Relaxed surfaces of TaMn3 (P3m1)

Miller indices refer to the conventional cell with roughly a = 4.7 Å, c = 7.8 Å. A slab's termination, or an adsorbate's site, needn't be the most stable one. Unless it was free, the lattice is the bulk crystal's, which may come from another functional.

A (10-11) slab (54 Mn and 18 Ta atoms), relaxed in r2SCAN with the first 24 atoms held:
72
Lattice="9.3844 0 0 -2.6113 9.4812 0 0 0 25.6016" pbc="T T F"
Ta -0.185 2.587 11.232
Ta -1.49 7.327 11.232
Mn 2.64 2.167 11.826
Mn 1.948 4.431 11.809
Mn 1.334 6.908 11.826
Mn 0.642 9.171 11.809
Mn 4.962 1.483 12.112
Mn 3.656 6.224 12.112
Mn 7.317 0.838 12.423
Mn 6.635 3.302 12.377
Mn 6.011 5.578 12.423
Mn 5.329 8.042 12.377
Ta 0.764 0.462 12.978
Ta -0.542 5.203 12.978
Mn 1.335 3.099 13.667
Ta 4.092 3.771 13.661
Mn 0.029 7.84 13.667
Ta 2.786 8.512 13.661
Mn 8.317 2.486 13.981
Mn 7.011 7.227 13.981
Mn 5.96 1.807 14.339
Mn 4.654 6.548 14.339
Mn 3.174 1.086 14.37
Mn 1.868 5.827 14.37
Ta 2.498 0.716 7.787
Ta 1.192 5.457 7.787
Mn 5.255 0.239 7.995
Mn 4.579 2.571 7.954
Mn 3.949 4.979 7.995
Mn 3.274 7.312 7.954
Mn 6.327 4.29 8.315
Mn 5.021 9.03 8.315
Mn 0.006 1.434 8.554
Mn -0.605 3.678 8.598
Mn -1.3 6.175 8.554
Mn -1.911 8.418 8.598
Ta 2.141 3.255 9.266
Ta 0.835 7.995 9.266
Mn 3.986 1.207 9.889
Ta 6.735 1.86 9.89
Mn 2.681 5.948 9.889
Ta 5.429 6.6 9.89
Mn 1.579 0.537 10.282
Mn 0.274 5.277 10.282
Mn 7.322 4.641 10.505
Mn 6.016 9.382 10.505
Mn 4.55 3.921 10.61
Mn 3.244 8.662 10.61
Ta 6.535 4.532 14.994
Ta 5.229 9.273 14.994
Mn 0.547 1.56 15.57
Mn -0.057 4.07 15.577
Mn -0.759 6.301 15.57
Mn -1.363 8.811 15.577
Mn 2.289 3.333 15.87
Mn 0.984 8.074 15.87
Mn 5.156 0.475 16.207
Mn 3.85 5.216 16.207
Mn 4.669 2.776 16.264
Mn 3.363 7.517 16.264
Ta 7.504 2.381 16.62
Ta 6.198 7.122 16.62
Ta 2.662 0.872 17.298
Ta 1.357 5.613 17.298
Mn -0.001 0.256 17.644
Mn -1.306 4.997 17.644
Mn 5.655 4.456 17.755
Mn 4.349 9.196 17.755
Mn 0.546 2.962 17.924
Mn -0.76 7.702 17.924
Mn 3.101 3.677 18.314
Mn 1.795 8.417 18.314

A (01-11) slab (54 Mn and 18 Ta atoms), relaxed in r2SCAN with the first 24 atoms held:
72
Lattice="9.3844 0 0 2.7462 9.4431 0 0 0 25.6336" pbc="T T F"
Mn 5.92 3.409 11.247
Mn 7.293 8.13 11.247
Mn 8.008 1.61 11.828
Mn 8.706 3.865 11.806
Mn 9.381 6.332 11.828
Mn 10.079 8.587 11.806
Mn 1.679 4.559 12.136
Mn 3.052 9.28 12.136
Mn 2.708 0.455 12.439
Mn 3.321 2.741 12.393
Mn 4.081 5.177 12.439
Mn 4.694 7.462 12.393
Ta 5.465 0.862 12.973
Ta 6.838 5.584 12.973
Ta 0.831 2.267 13.711
Mn 7.384 2.936 13.679
Ta 2.204 6.988 13.711
Mn 8.758 7.658 13.679
Mn 5.03 3.572 14.01
Mn 6.403 8.293 14.01
Ta 7.894 0.216 14.367
Mn 2.707 4.211 14.387
Ta 9.267 4.938 14.367
Mn 4.08 8.932 14.387
Mn 7.262 0.662 7.657
Mn 8.635 5.383 7.657
Mn 0.654 1.072 7.936
Mn 1.147 3.539 7.917
Mn 2.027 5.794 7.936
Mn 2.52 8.26 7.917
Mn 2.976 1.901 8.376
Mn 5.992 4.672 8.43
Mn 4.349 6.622 8.376
Mn 7.365 9.393 8.43
Mn 5.454 2.417 8.602
Mn 6.827 7.139 8.602
Ta 8.205 2.719 9.229
Ta 9.578 7.441 9.229
Mn 8.748 0.087 9.885
Ta 3.485 4.204 9.934
Mn 10.121 4.809 9.885
Ta 4.858 8.926 9.934
Mn 6.336 0.723 10.205
Mn 7.709 5.445 10.205
Mn 4.02 1.364 10.547
Mn 5.393 6.085 10.547
Ta 1.187 2.13 10.622
Ta 2.56 6.852 10.622
Mn 3.268 1.51 15.027
Mn 4.641 6.232 15.027
Mn 6.007 1.977 15.583
Mn 6.688 4.47 15.596
Mn 7.38 6.699 15.583
Mn 8.061 9.191 15.596
Mn 8.385 2.66 15.89
Mn 9.758 7.381 15.89
Mn 0.601 0.866 16.233
Mn 1.974 5.587 16.233
Mn 1.423 3.293 16.334
Mn 2.797 8.014 16.334
Ta 4.23 3.701 16.685
Ta 5.603 8.423 16.685
Ta 7.441 0.359 17.375
Ta 8.814 5.081 17.375
Mn 4.733 1.071 17.63
Mn 6.106 5.792 17.63
Mn 2.369 1.608 17.854
Mn 3.742 6.33 17.854
Ta 6.62 3.085 17.964
Ta 7.993 7.806 17.964
Mn 9.205 2.419 18.333
Mn 10.578 7.14 18.333

A (11-22) slab (54 Mn and 18 Ta atoms, net moment 1.6 μB), relaxed in r2SCAN with the first 24 atoms held:
72
Lattice="8.4602 0 0 -0.0748 9.3841 0 0 0 26.8864" pbc="T T F"
Mn 4.322 1.411 11.691
Mn 5.548 6.108 11.688
Ta 8.445 0.184 12.466
Mn 1.421 4.849 12.484
Mn 2.103 2.068 12.778
Mn 6.333 2.05 12.75
Mn 7.03 4.411 12.761
Mn 3.522 6.705 12.755
Mn 7.752 6.739 12.81
Mn 2.814 9.101 12.762
Ta 4.147 3.953 13.05
Ta 5.696 8.599 13.079
Mn 0.092 2.75 13.81
Mn 1.318 7.447 13.807
Ta 4.215 1.524 14.585
Mn 5.651 6.189 14.603
Mn 7.119 1.057 14.881
Mn 2.103 3.39 14.869
Mn 6.333 3.408 14.897
Mn 2.8 5.75 14.88
Mn 7.752 8.044 14.874
Mn 3.522 8.079 14.929
Ta 1.541 0.554 15.198
Ta 8.377 5.292 15.169
Mn 5.61 3.433 7.163
Mn 4.312 8.165 7.234
Mn 1.415 2.146 8.437
Mn 3.622 3.975 8.434
Ta 8.314 6.922 8.42
Mn 2.063 8.789 8.393
Mn 6.977 1.716 8.501
Mn 7.761 4.06 8.499
Mn 2.858 6.456 8.486
Mn 6.27 8.628 8.504
Ta 4.126 1.234 8.87
Ta 5.774 5.937 8.907
Mn 0.093 0.034 9.557
Mn 1.323 4.812 9.572
Mn 5.65 3.498 10.372
Ta 4.173 8.224 10.355
Mn 2.112 0.668 10.625
Mn 6.342 0.71 10.638
Mn 2.783 3.079 10.626
Mn 7.75 5.374 10.649
Mn 3.541 5.392 10.666
Mn 7.036 7.771 10.707
Ta 8.373 2.617 10.938
Ta 1.436 7.266 10.953
Mn 4.315 4.094 15.896
Mn 5.555 8.8 15.865
Ta 0.018 2.838 16.734
Mn 1.427 7.505 16.705
Mn 2.906 2.357 16.946
Mn 6.982 7.07 16.949
Mn 3.59 0 17.027
Mn 2.074 4.763 17.039
Mn 6.348 4.752 17.017
Mn 7.87 0.043 17.061
Ta 5.755 1.895 17.231
Ta 4.166 6.612 17.231
Mn 0.078 5.553 18.144
Mn 1.423 0.839 18.152
Ta 4.189 4.089 18.623
Mn 5.675 8.773 18.562
Mn 7.042 3.715 19.147
Mn 2.797 8.385 19.145
Ta 1.562 3.186 19.198
Ta 8.3 7.949 19.178
Mn 7.646 1.257 19.318
Mn 3.892 1.463 19.287
Mn 2.281 5.969 19.337
Mn 5.993 6.202 19.345

A (11-20) slab (54 Mn and 18 Ta atoms), relaxed in r2SCAN with the first 24 atoms held:
72
Lattice="7.9327 0 0 0.0798 8.4598 0 0 0 28.7205" pbc="T T F"
Mn 1.501 0.078 12.464
Mn 6.963 1.431 12.464
Ta 4.112 1.502 12.464
Ta 0.116 4.146 12.464
Ta 2.99 4.187 12.464
Mn 5.513 5.571 12.464
Mn 7.534 7.034 12.464
Mn 3.57 7.085 12.464
Mn 1.545 2.088 13.701
Mn 5.56 3.544 13.685
Mn 1.585 6.318 13.734
Mn 5.6 7.774 13.75
Mn 5.474 1.341 14.971
Mn 7.494 2.804 14.971
Mn 3.531 2.855 14.971
Mn 1.541 4.308 14.971
Ta 4.152 5.732 14.971
Mn 7.003 5.66 14.971
Ta 0.156 8.376 14.971
Ta 3.03 8.417 14.971
Mn 1.545 2.088 16.241
Mn 1.585 6.318 16.208
Mn 5.6 7.774 16.192
Mn 5.56 3.544 16.257
Mn 1.455 0.206 7.338
Mn 5.477 5.428 7.277
Mn 7.553 6.924 7.392
Mn 3.563 7.112 7.381
Mn 6.968 1.412 7.733
Ta 4.048 1.563 7.72
Ta 0.12 4.064 7.686
Ta 2.972 4.188 7.671
Mn 1.56 2.122 8.621
Mn 5.545 3.535 8.611
Mn 5.615 7.728 8.634
Mn 1.595 6.31 8.651
Ta 4.144 5.694 9.948
Ta 3.041 8.459 9.949
Mn 5.456 1.335 9.985
Mn 7.481 2.795 10.011
Mn 3.513 2.885 10.039
Mn 1.53 4.305 10.016
Mn 7.012 5.632 9.982
Ta 0.163 8.382 9.96
Mn 5.59 7.76 11.147
Mn 1.534 2.081 11.217
Mn 5.551 3.546 11.232
Mn 1.601 6.328 11.168
Mn 1.488 0.069 17.445
Mn 6.969 1.425 17.448
Mn 5.5 5.586 17.443
Mn 7.527 7.013 17.409
Mn 3.562 7.115 17.423
Ta 4.113 1.5 17.47
Ta 0.119 4.139 17.461
Ta 2.993 4.207 17.468
Mn 5.57 3.526 18.745
Mn 1.581 2.103 18.771
Mn 1.587 6.312 18.797
Mn 5.603 7.803 18.793
Mn 7.036 5.682 19.769
Ta 4.11 5.8 19.791
Ta 0.148 8.335 19.795
Ta 3.057 8.401 19.822
Mn 7.513 2.734 19.958
Mn 3.543 2.915 20.022
Mn 5.456 1.345 20.141
Mn 1.482 4.331 20.107
Mn 5.699 3.983 21.402
Mn 1.565 6.681 21.438
Mn 5.672 7.432 21.389
Mn 1.557 1.736 21.463
